Relaxed structures from a DFT study of interstitial O at the 30° Shockley partial in Ge (Fd-3m)

They can include metastable forms and reference structures, such as a clean host or a free molecule. Learned potentials proposed many of the starting structures, and made any amorphous part.

The defect in the perfect supercell (Ge576O), relaxed in r2SCAN:
577
Lattice="20.8635 -19.6703 0 20.8635 19.6703 0 0 0 16.0607" pbc="T T T"
Ge 20.866 -17.207 0.001
Ge 23.184 -16.39 0.002
Ge 16.232 -13.914 0.003
Ge 23.185 -13.931 0.001
Ge 18.552 -13.101 0.001
Ge 25.503 -13.113 0.001
Ge 25.506 -10.653 0
Ge 11.59 -10.646 0.001
Ge 18.55 -10.646 0.001
Ge 13.909 -9.83 0.001
Ge 20.869 -9.83 0
Ge 27.825 -9.834 0
Ge 13.909 -7.373 0
Ge 20.868 -7.374 0
Ge 27.824 -7.37 -0.001
Ge 9.269 -6.555 0
Ge 16.228 -6.556 0
Ge 23.186 -6.554 0
Ge 30.143 -6.549 0.006
Ge 9.269 -4.098 0
Ge 16.229 -4.1 0
Ge 23.185 -4.096 0
Ge 4.629 -3.28 -0.001
Ge 11.588 -3.282 0
Ge 18.548 -3.283 0
Ge 25.502 -3.275 0
Ge 32.413 -3.159 0.041
Ge 4.632 -0.823 0
Ge 11.59 -0.825 0.001
Ge 18.549 -0.827 0.001
Ge 25.503 -0.817 0.001
Ge 39.409 -0.816 0.001
Ge 32.437 -0.725 0.035
Ge 0 0.002 0.002
Ge 6.95 -0.007 0
Ge 13.909 -0.009 0.001
Ge 20.866 -0.002 0.001
Ge 27.82 0.007 0.002
Ge 34.778 0.048 0.007
Ge 6.95 2.45 0.001
Ge 13.911 2.447 0.002
Ge 20.866 2.456 0.001
Ge 27.819 2.466 0.001
Ge 34.775 2.497 0.008
Ge 9.268 3.262 0.001
Ge 16.232 3.258 0.002
Ge 23.183 3.279 0.001
Ge 30.134 3.293 0.003
Ge 37.098 3.303 0.003
Ge 9.267 5.716 0.002
Ge 16.234 5.712 0.004
Ge 23.181 5.737 0.001
Ge 30.134 5.75 0.001
Ge 11.585 6.525 0.003
Ge 18.546 6.549 0.002
Ge 25.498 6.56 0.001
Ge 32.453 6.568 0.001
Ge 11.589 8.976 0.007
Ge 18.543 9.008 0.002
Ge 25.497 9.018 0
Ge 20.859 9.834 0
Ge 27.814 9.839 0.001
Ge 27.813 12.297 0
Ge 23.173 13.113 -0.001
Ge 23.173 15.571 -0.002
Ge 13.944 9.672 0.06
Ge 13.942 12.085 0.073
Ge 19.706 -16.386 2.008
Ge 19.707 -13.928 2.008
Ge 26.66 -13.936 2.009
Ge 15.07 -13.1 2.01
Ge 22.026 -13.111 2.008
Ge 22.027 -10.653 2.008
Ge 28.979 -10.661 2.007
Ge 15.07 -10.645 2.009
Ge 10.429 -9.829 2.009
Ge 17.389 -9.829 2.009
Ge 24.345 -9.834 2.007
Ge 10.429 -7.372 2.008
Ge 17.389 -7.373 2.008
Ge 24.344 -7.375 2.007
Ge 31.296 -7.388 2.008
Ge 12.748 -6.556 2.008
Ge 19.708 -6.557 2.007
Ge 26.661 -6.555 2.007
Ge 33.613 -6.58 1.978
Ge 5.789 -4.098 2.007
Ge 12.749 -4.099 2.008
Ge 19.708 -4.101 2.007
Ge 26.66 -4.095 2.008
Ge 33.617 -4.103 1.972
Ge 8.108 -3.28 2.007
Ge 15.068 -3.283 2.008
Ge 22.025 -3.278 2.008
Ge 28.978 -3.273 2.008
Ge 35.927 -3.268 1.997
Ge 1.159 -0.819 2.008
Ge 8.11 -0.824 2.008
Ge 15.07 -0.826 2.009
Ge 22.026 -0.82 2.008
Ge 28.98 -0.811 2.01
Ge 35.931 -0.807 2.005
Ge 3.476 0 2.008
Ge 10.429 -0.009 2.009
Ge 17.39 -0.011 2.009
Ge 24.343 0.002 2.008
Ge 38.25 0.008 2.006
Ge 31.282 0.056 2.039
Ge 10.43 2.447 2.01
Ge 17.391 2.445 2.011
Ge 3.478 2.458 2.009
Ge 24.342 2.46 2.009
Ge 31.288 2.502 2.025
Ge 38.252 2.468 2.007
Ge 5.795 3.276 2.009
Ge 12.75 3.261 2.011
Ge 19.706 3.273 2.009
Ge 26.659 3.283 2.009
Ge 33.612 3.304 2.016
Ge 12.752 5.716 2.013
Ge 19.706 5.732 2.01
Ge 26.658 5.742 2.009
Ge 33.613 5.758 2.012
Ge 8.114 6.55 2.008
Ge 15.086 6.489 2.035
Ge 22.022 6.556 2.008
Ge 28.975 6.565 2.01
Ge 22.02 9.015 2.008
Ge 28.974 9.022 2.009
Ge 10.434 9.822 2.007
Ge 17.387 9.832 2.009
Ge 24.337 9.836 2.008
Ge 17.37 12.301 1.989
Ge 24.334 12.295 2.007
Ge 19.692 13.113 2.004
Ge 26.652 13.115 2.007
Ge 19.693 15.574 2.001
Ge 22.013 16.392 2.005
Ge 15.102 8.926 2.06
Ge 20.861 -19.668 4.015
Ge 20.863 -17.21 4.015
Ge 23.182 -16.391 4.016
Ge 16.228 -13.927 4.016
Ge 23.183 -13.933 4.016
Ge 18.547 -13.11 4.016
Ge 25.501 -13.115 4.016
Ge 18.547 -10.652 4.015
Ge 25.502 -10.656 4.015
Ge 11.589 -10.644 4.018
Ge 13.909 -9.829 4.017
Ge 20.866 -9.835 4.015
Ge 27.82 -9.838 4.015
Ge 13.909 -7.373 4.016
Ge 20.866 -7.377 4.015
Ge 27.819 -7.379 4.014
Ge 9.268 -6.554 4.015
Ge 16.228 -6.556 4.016
Ge 23.184 -6.557 4.015
Ge 30.137 -6.56 4.012
Ge 9.269 -4.098 4.015
Ge 16.229 -4.1 4.016
Ge 23.184 -4.098 4.016
Ge 30.14 -4.1 4.011
Ge 37.084 -4.097 4.006
Ge 4.63 -3.278 4.014
Ge 11.588 -3.282 4.016
Ge 18.548 -3.285 4.015
Ge 25.501 -3.277 4.016
Ge 32.461 -3.29 3.993
Ge 4.634 -0.82 4.016
Ge 11.59 -0.825 4.016
Ge 18.55 -0.83 4.015
Ge 25.502 -0.818 4.016
Ge 32.457 -0.822 4.013
Ge 39.406 -0.817 4.013
Ge 6.953 -0.002 4.016
Ge 13.909 -0.01 4.017
Ge 20.866 -0.003 4.016
Ge 27.819 0.004 4.017
Ge 34.771 0.008 4.014
Ge 13.912 2.446 4.018
Ge 6.954 2.456 4.016
Ge 20.866 2.456 4.017
Ge 27.818 2.465 4.018
Ge 34.772 2.468 4.016
Ge 16.237 3.246 4.027
Ge 9.273 3.273 4.016
Ge 23.183 3.279 4.016
Ge 30.129 3.303 4.03
Ge 37.091 3.285 4.015
Ge 9.274 5.731 4.016
Ge 16.243 5.695 4.037
Ge 23.182 5.738 4.016
Ge 30.131 5.757 4.024
Ge 11.593 6.546 4.017
Ge 18.547 6.552 4.018
Ge 25.498 6.56 4.016
Ge 32.452 6.571 4.019
Ge 11.594 9.005 4.016
Ge 18.547 9.014 4.016
Ge 25.497 9.018 4.016
Ge 13.912 9.824 4.016
Ge 20.863 9.835 4.017
Ge 27.813 9.841 4.015
Ge 13.906 12.29 4
Ge 20.855 12.294 4.012
Ge 27.812 12.298 4.015
Ge 16.222 13.113 4.008
Ge 23.174 13.115 4.014
Ge 23.174 15.573 4.013
Ge 18.539 16.394 4.011
Ge 19.704 -16.389 6.023
Ge 19.705 -13.931 6.023
Ge 26.66 -13.935 6.023
Ge 15.068 -13.108 6.023
Ge 22.024 -13.113 6.023
Ge 15.069 -10.65 6.023
Ge 22.025 -10.655 6.023
Ge 28.98 -10.659 6.022
Ge 10.428 -9.826 6.024
Ge 17.388 -9.833 6.023
Ge 24.343 -9.836 6.022
Ge 10.428 -7.37 6.023
Ge 17.388 -7.376 6.023
Ge 24.343 -7.377 6.022
Ge 31.297 -7.381 6.019
Ge 12.748 -6.555 6.023
Ge 19.707 -6.559 6.023
Ge 26.66 -6.558 6.021
Ge 33.615 -6.564 6.014
Ge 5.79 -4.096 6.022
Ge 12.749 -4.099 6.023
Ge 19.707 -4.103 6.023
Ge 26.662 -4.099 6.021
Ge 33.613 -4.101 6.012
Ge 8.109 -3.279 6.023
Ge 15.068 -3.284 6.023
Ge 22.024 -3.28 6.023
Ge 28.981 -3.279 6.02
Ge 35.928 -3.276 6.016
Ge 1.156 -0.818 6.022
Ge 8.113 -0.821 6.023
Ge 15.07 -0.828 6.024
Ge 22.026 -0.822 6.024
Ge 28.98 -0.819 6.022
Ge 35.93 -0.816 6.02
Ge 3.475 0 6.022
Ge 10.431 -0.004 6.023
Ge 17.393 -0.02 6.026
Ge 24.342 0.001 6.024
Ge 31.299 -0.002 6.023
Ge 38.248 0.004 6.021
Ge 17.398 2.431 6.028
Ge 3.477 2.458 6.023
Ge 10.433 2.453 6.023
Ge 24.341 2.46 6.024
Ge 31.297 2.461 6.023
Ge 38.249 2.463 6.022
Ge 5.795 3.277 6.023
Ge 12.752 3.269 6.024
Ge 19.707 3.275 6.025
Ge 26.657 3.282 6.024
Ge 33.612 3.287 6.023
Ge 12.753 5.727 6.024
Ge 19.707 5.735 6.025
Ge 26.657 5.742 6.024
Ge 33.612 5.745 6.023
Ge 15.071 6.545 6.024
Ge 8.115 6.553 6.023
Ge 22.024 6.557 6.024
Ge 28.971 6.573 6.027
Ge 15.069 9.007 6.024
Ge 22.022 9.016 6.024
Ge 28.972 9.028 6.025
Ge 10.434 9.83 6.022
Ge 17.385 9.834 6.023
Ge 24.338 9.838 6.024
Ge 17.38 12.294 6.02
Ge 24.333 12.296 6.023
Ge 19.698 13.115 6.021
Ge 26.652 13.117 6.023
Ge 19.698 15.574 6.02
Ge 22.017 16.393 6.021
Ge 20.863 -17.21 8.03
Ge 23.182 -16.391 8.03
Ge 16.228 -13.928 8.03
Ge 23.183 -13.933 8.03
Ge 18.546 -13.11 8.03
Ge 25.501 -13.115 8.03
Ge 18.547 -10.652 8.03
Ge 25.502 -10.656 8.03
Ge 11.589 -10.645 8.029
Ge 13.908 -9.83 8.03
Ge 20.866 -9.835 8.03
Ge 27.82 -9.838 8.03
Ge 13.908 -7.374 8.03
Ge 20.866 -7.378 8.03
Ge 27.818 -7.379 8.028
Ge 9.268 -6.553 8.031
Ge 16.228 -6.557 8.03
Ge 23.183 -6.557 8.03
Ge 30.136 -6.56 8.026
Ge 9.269 -4.097 8.031
Ge 16.229 -4.101 8.031
Ge 23.184 -4.099 8.03
Ge 30.138 -4.101 8.029
Ge 37.086 -4.095 8.026
Ge 4.63 -3.278 8.03
Ge 11.588 -3.281 8.03
Ge 18.549 -3.287 8.032
Ge 25.502 -3.278 8.028
Ge 32.457 -3.285 8.026
Ge 4.635 -0.82 8.03
Ge 11.59 -0.824 8.03
Ge 18.552 -0.832 8.033
Ge 25.503 -0.819 8.03
Ge 32.457 -0.82 8.033
Ge 39.407 -0.817 8.03
Ge -0.002 0.002 8.03
Ge 6.953 -0.002 8.03
Ge 13.91 -0.009 8.03
Ge 20.866 -0.003 8.031
Ge 27.821 0.002 8.03
Ge 34.772 0.007 8.028
Ge 13.912 2.448 8.03
Ge 6.955 2.456 8.03
Ge 20.867 2.455 8.031
Ge 27.819 2.462 8.03
Ge 34.772 2.467 8.029
Ge 9.273 3.273 8.03
Ge 16.234 3.256 8.025
Ge 23.183 3.279 8.032
Ge 30.134 3.29 8.025
Ge 37.09 3.284 8.03
Ge 9.274 5.732 8.03
Ge 16.237 5.71 8.02
Ge 23.182 5.737 8.032
Ge 30.134 5.748 8.028
Ge 11.593 6.548 8.03
Ge 18.546 6.555 8.031
Ge 25.498 6.561 8.031
Ge 32.452 6.569 8.028
Ge 11.594 9.007 8.029
Ge 18.544 9.017 8.032
Ge 25.497 9.019 8.031
Ge 13.912 9.824 8.032
Ge 20.861 9.836 8.031
Ge 27.813 9.843 8.033
Ge 13.909 12.288 8.024
Ge 20.854 12.296 8.032
Ge 27.812 12.3 8.031
Ge 16.223 13.115 8.031
Ge 23.174 13.115 8.031
Ge 23.175 15.574 8.03
Ge 18.541 16.394 8.029
Ge 19.706 -16.386 10.037
Ge 19.707 -13.928 10.038
Ge 26.66 -13.936 10.037
Ge 15.069 -13.102 10.036
Ge 22.025 -13.111 10.038
Ge 22.026 -10.654 10.038
Ge 28.978 -10.661 10.038
Ge 15.069 -10.646 10.037
Ge 10.429 -9.829 10.038
Ge 17.388 -9.831 10.037
Ge 24.345 -9.835 10.038
Ge 10.429 -7.372 10.038
Ge 17.388 -7.374 10.038
Ge 24.343 -7.376 10.037
Ge 31.293 -7.387 10.032
Ge 12.748 -6.556 10.038
Ge 19.708 -6.559 10.038
Ge 26.66 -6.557 10.036
Ge 33.61 -6.574 10.035
Ge 5.789 -4.097 10.038
Ge 12.749 -4.099 10.038
Ge 19.708 -4.102 10.039
Ge 26.66 -4.097 10.036
Ge 33.621 -4.106 10.034
Ge 8.109 -3.279 10.038
Ge 15.068 -3.283 10.038
Ge 22.025 -3.279 10.037
Ge 28.978 -3.277 10.035
Ge 35.931 -3.267 10.034
Ge 1.159 -0.817 10.036
Ge 8.111 -0.822 10.038
Ge 15.07 -0.826 10.038
Ge 22.026 -0.821 10.038
Ge 28.982 -0.815 10.039
Ge 35.931 -0.807 10.037
Ge 3.477 0.001 10.037
Ge 10.43 -0.007 10.038
Ge 17.39 -0.011 10.037
Ge 24.343 0.001 10.038
Ge 31.293 0.027 10.028
Ge 38.251 0.009 10.037
Ge 17.391 2.445 10.036
Ge 3.478 2.459 10.037
Ge 10.431 2.45 10.037
Ge 24.343 2.46 10.038
Ge 31.293 2.481 10.032
Ge 38.251 2.467 10.037
Ge 5.796 3.276 10.037
Ge 12.75 3.265 10.037
Ge 19.706 3.274 10.038
Ge 26.659 3.283 10.038
Ge 33.612 3.3 10.031
Ge 12.752 5.721 10.036
Ge 19.706 5.733 10.038
Ge 26.658 5.741 10.038
Ge 33.612 5.755 10.034
Ge 15.08 6.512 10.024
Ge 8.115 6.551 10.038
Ge 22.022 6.557 10.039
Ge 28.975 6.565 10.037
Ge 15.089 8.959 10.011
Ge 22.019 9.016 10.039
Ge 28.975 9.022 10.037
Ge 10.433 9.824 10.037
Ge 17.384 9.838 10.041
Ge 24.336 9.837 10.039
Ge 24.334 12.296 10.038
Ge 19.693 13.116 10.04
Ge 26.652 13.117 10.039
Ge 19.696 15.576 10.04
Ge 22.016 16.394 10.038
Ge 17.37 12.306 10.052
Ge 20.866 -17.206 12.045
Ge 23.184 -16.39 12.044
Ge 16.23 -13.917 12.043
Ge 23.185 -13.931 12.045
Ge 18.551 -13.103 12.045
Ge 25.503 -13.114 12.045
Ge 25.505 -10.655 12.046
Ge 11.59 -10.646 12.045
Ge 18.549 -10.647 12.045
Ge 13.909 -9.83 12.045
Ge 20.869 -9.832 12.046
Ge 27.824 -9.838 12.047
Ge 13.909 -7.373 12.045
Ge 20.868 -7.375 12.046
Ge 27.819 -7.376 12.044
Ge 9.268 -6.555 12.046
Ge 16.228 -6.557 12.045
Ge 23.186 -6.555 12.045
Ge 30.137 -6.558 12.037
Ge 9.269 -4.098 12.045
Ge 16.229 -4.1 12.046
Ge 23.184 -4.097 12.045
Ge 30.131 -4.095 12.046
Ge 4.629 -3.279 12.046
Ge 11.588 -3.282 12.045
Ge 18.548 -3.283 12.045
Ge 25.501 -3.275 12.043
Ge 32.432 -3.235 12.002
Ge 4.632 -0.821 12.046
Ge 11.59 -0.825 12.045
Ge 18.549 -0.827 12.046
Ge 25.503 -0.817 12.045
Ge 32.452 -0.778 12.034
Ge 39.41 -0.811 12.045
Ge 0.002 0.004 12.043
Ge 6.951 -0.005 12.046
Ge 13.909 -0.009 12.045
Ge 20.866 -0.002 12.046
Ge 27.82 0.006 12.044
Ge 34.778 0.04 12.038
Ge 13.911 2.447 12.045
Ge 6.951 2.452 12.046
Ge 20.866 2.456 12.046
Ge 27.819 2.465 12.045
Ge 34.772 2.492 12.038
Ge 9.27 3.266 12.045
Ge 16.232 3.257 12.044
Ge 23.183 3.279 12.046
Ge 30.134 3.294 12.043
Ge 37.096 3.298 12.043
Ge 9.269 5.722 12.045
Ge 16.235 5.711 12.041
Ge 23.181 5.737 12.046
Ge 30.134 5.75 12.044
Ge 11.588 6.533 12.045
Ge 18.546 6.55 12.045
Ge 25.498 6.56 12.046
Ge 32.453 6.568 12.045
Ge 11.589 8.987 12.041
Ge 18.543 9.009 12.045
Ge 25.497 9.018 12.046
Ge 13.93 9.736 12.012
Ge 20.859 9.834 12.046
Ge 27.814 9.839 12.046
Ge 13.924 12.17 11.984
Ge 20.854 12.294 12.046
Ge 27.813 12.297 12.045
Ge 23.173 13.114 12.046
Ge 23.174 15.572 12.046
Ge 18.529 16.393 12.047
Ge 37.063 -4.076 12.058
Ge 16.196 13.118 12.064
Ge 36.009 -3.066 14.043
Ge 19.732 -16.353 14.053
Ge 19.721 -13.904 14.053
Ge 26.654 -13.944 14.053
Ge 15.07 -13.102 14.053
Ge 22.037 -13.097 14.053
Ge 28.97 -10.682 14.055
Ge 15.07 -10.646 14.053
Ge 22.033 -10.643 14.053
Ge 10.429 -9.829 14.053
Ge 17.389 -9.83 14.053
Ge 24.35 -9.828 14.053
Ge 10.429 -7.373 14.053
Ge 17.389 -7.374 14.053
Ge 24.347 -7.371 14.053
Ge 31.252 -7.417 14.052
Ge 33.657 -7 14.079
Ge 12.748 -6.556 14.053
Ge 19.708 -6.557 14.053
Ge 26.664 -6.551 14.052
Ge 5.79 -4.098 14.053
Ge 12.749 -4.099 14.053
Ge 19.708 -4.1 14.053
Ge 26.66 -4.093 14.051
Ge 33.658 -3.655 14.07
Ge 8.109 -3.281 14.053
Ge 15.068 -3.282 14.053
Ge 22.025 -3.278 14.053
Ge 28.974 -3.267 14.051
Ge 1.155 -0.82 14.053
Ge 8.111 -0.824 14.053
Ge 15.07 -0.826 14.053
Ge 22.026 -0.82 14.053
Ge 28.98 -0.808 14.053
Ge 36.002 -0.655 14.052
Ge 3.473 -0.003 14.053
Ge 10.43 -0.008 14.053
Ge 17.39 -0.011 14.054
Ge 24.343 0.002 14.053
Ge 31.293 0.028 14.054
Ge 38.313 0.088 14.055
Ge 10.43 2.448 14.053
Ge 17.391 2.445 14.054
Ge 3.474 2.455 14.053
Ge 24.342 2.46 14.054
Ge 31.294 2.482 14.051
Ge 38.283 2.525 14.054
Ge 5.791 3.27 14.054
Ge 12.75 3.263 14.054
Ge 19.706 3.274 14.054
Ge 26.66 3.283 14.053
Ge 33.614 3.298 14.053
Ge 12.751 5.718 14.054
Ge 19.705 5.732 14.054
Ge 26.658 5.741 14.054
Ge 33.614 5.753 14.053
Ge 8.108 6.535 14.054
Ge 15.076 6.518 14.051
Ge 22.021 6.556 14.054
Ge 28.975 6.565 14.053
Ge 15.077 8.967 14.054
Ge 22.019 9.015 14.054
Ge 28.974 9.022 14.053
Ge 10.422 9.796 14.055
Ge 17.382 9.824 14.054
Ge 24.337 9.836 14.053
Ge 17.373 12.285 14.054
Ge 24.334 12.294 14.053
Ge 19.69 13.113 14.052
Ge 26.653 13.114 14.053
Ge 19.691 15.573 14.053
Ge 22.012 16.391 14.053
O 34.169 -5.327 14.354
Ge 37.05 -4.086 16.032
Ge 16.185 13.104 16.041
Ge 30.136 -4.082 16.056
Ge 20.854 12.293 16.059
Ge 18.519 16.386 16.056
